Relaxed structures from a DFT study of a free-standing (010) film of 5 cation layers cut from monoclinic (P21/c) Hf0.5Zr0.5O2; Hf and Zr in alternate planes, bare

They can include metastable forms, forms that only their symmetry keeps from distorting, and reference structures, such as a clean host or a free molecule. Many lattices were held, and may come from another functional. Learned potentials proposed many of the starting structures, and made any amorphous part.

A film (5 Hf, 20 O and 5 Zr atoms), relaxed in r2SCAN+rVV10:
30
Lattice="5.1073 0 0 0.8419 5.2008 0 0 0 26.1" pbc="T T F"
O 0.415 2.416 6.977
O 3.417 5.034 6.976
Zr 1.505 1.133 8.001
Hf 4.469 3.725 8.055
O 0.87 5.022 8.797
O 2.97 2.436 8.862
O 0.411 2.529 9.598
O 3.485 4.974 9.59
Zr 4.057 1.093 10.42
Hf 1.88 3.761 10.417
O 0.688 0.42 11.277
O 3.198 2.629 11.598
O 3.309 0.144 12.091
O 0.84 3.194 12.101
Zr 1.686 1.336 12.845
Hf 4.292 3.637 13.248
O 5.11 1.777 13.963
O 2.711 4.845 14.041
O 2.779 2.379 14.503
O 5.332 4.513 14.79
Zr 4.104 1.185 15.652
Hf 1.938 3.863 15.697
O 0.463 2.436 16.488
O 3.369 5.141 16.524
O 3.004 2.543 17.234
O 0.87 5.09 17.29
Hf 4.481 3.814 18.032
Zr 1.522 1.219 18.101
O 0.428 2.533 19.112
O 3.448 5.1 19.124

A film (5 Hf, 20 O and 5 Zr atoms), relaxed in r2SCAN+rVV10:
30
Lattice="5.1073 0 0 0.8419 5.2008 0 0 0 26.3" pbc="T T F"
O 3.012 0.114 6.977
O 2.507 3.013 7.007
Zr 1.799 1.45 7.829
Hf 3.992 3.753 8.169
O 4.976 1.863 8.478
O 2.237 0.013 9.384
O 2.707 2.583 9.503
O 5.498 4.37 9.643
Zr 3.922 1.018 10.35
Hf 2.053 4.061 10.871
O 0.52 0.823 11.424
O 3.711 5.065 11.893
O 3.225 2.47 11.969
O 0.893 3.429 12.394
Zr 1.66 1.427 13.014
Hf 4.253 3.659 13.426
O 5.073 1.834 14.121
O 2.816 5.001 14.255
O 2.762 2.492 14.721
O 5.365 4.597 14.953
Zr 4.08 1.25 15.836
Hf 1.935 3.959 15.897
O 2.533 0.018 16.732
O 0.443 2.514 16.667
O 2.984 2.629 17.443
O 0.862 5.168 17.481
Hf 4.467 3.896 18.232
Zr 1.509 1.305 18.296
O 5.522 2.613 19.307
O 3.433 5.183 19.323

A film (5 Hf, 20 O and 5 Zr atoms), relaxed in r2SCAN+rVV10:
30
Lattice="5.1073 0 0 0.8419 5.2008 0 0 0 26.3" pbc="T T F"
O 3.529 5.2 6.991
O 0.891 3.187 7.109
Zr 1.637 1.464 7.887
Hf 4.405 3.782 8.13
O 4.881 1.496 8.643
O 2.784 2.728 9.213
O 2.264 0.14 9.464
O 5.45 4.245 9.766
Zr 3.873 1.067 10.392
Hf 2.106 4.083 10.821
O 0.511 0.789 11.436
O 3.209 2.495 11.858
O 3.713 5.073 11.944
O 0.925 3.431 12.396
Zr 1.639 1.433 13
Hf 4.272 3.68 13.417
O 5.037 1.816 14.077
O 2.822 5.028 14.278
O 2.76 2.51 14.688
O 5.362 4.588 14.939
Zr 4.066 1.249 15.809
Hf 1.942 3.965 15.884
O 0.439 2.5 16.637
O 2.541 0.017 16.731
O 2.98 2.631 17.418
O 0.864 5.161 17.463
Hf 4.463 3.899 18.215
Zr 1.506 1.303 18.277
O 5.521 2.612 19.285
O 3.43 5.182 19.309
